Relaxed crystal structures

La2RuCuI (R3m), relaxed in r2SCAN:
{"group": "R3m", "cell": {"a": 4.277, "c": 26.453}, "sites": [["La", "3a", 0, 0, 0.0754], ["La", "3a", 0, 0, 0.9358], ["Ru", "3a", 0, 0, 0.3383], ["Cu", "3a", 0, 0, 0.6726], ["I", "3a", 0, 0, 0.5057]]}

La4RuCuI2 (R-3m), relaxed in r2SCAN:
{"group": "R-3m", "cell": {"a": 4.239, "c": 49.654}, "sites": [["Ru", "3a", 0, 0, 0], ["Cu", "3b", 0, 0, 0.5], ["La", "6c", 0, 0, 0.363], ["La", "6c", 0, 0, 0.1328], ["I", "6c", 0, 0, 0.7512]]}

La3Ru2CuI (R3m), relaxed in r2SCAN:
{"group": "R3m", "cell": {"a": 4.244, "c": 36.179}, "sites": [["La", "3a", 0, 0, 0], ["La", "3a", 0, 0, 0.1075], ["La", "3a", 0, 0, 0.8562], ["Ru", "3a", 0, 0, 0.3845], ["Cu", "3a", 0, 0, 0.7171], ["Ru", "3a", 0, 0, 0.4816], ["I", "3a", 0, 0, 0.2633]]}

La2RuCuH2 (R3m), relaxed in r2SCAN:
{"group": "R3m", "cell": {"a": 4.163, "c": 22.155}, "sites": [["La", "3a", 0, 0, 0.0914], ["La", "3a", 0, 0, 0.9104], ["Ru", "3a", 0, 0, 0.3338], ["Cu", "3a", 0, 0, 0.6673], ["H", "3a", 0, 0, 0.2064], ["H", "3a", 0, 0, 0.7981]]}

CsRuCuAs2 (I-4m2), relaxed in r2SCAN:
{"group": "I-4m2", "cell": {"a": 4.033, "c": 14.823}, "sites": [["Cs", "2a", 0, 0, 0], ["Ru", "2c", 0, 0.5, 0.25], ["Cu", "2d", 0, 0.5, 0.75], ["As", "4e", 0, 0, 0.3393]]}
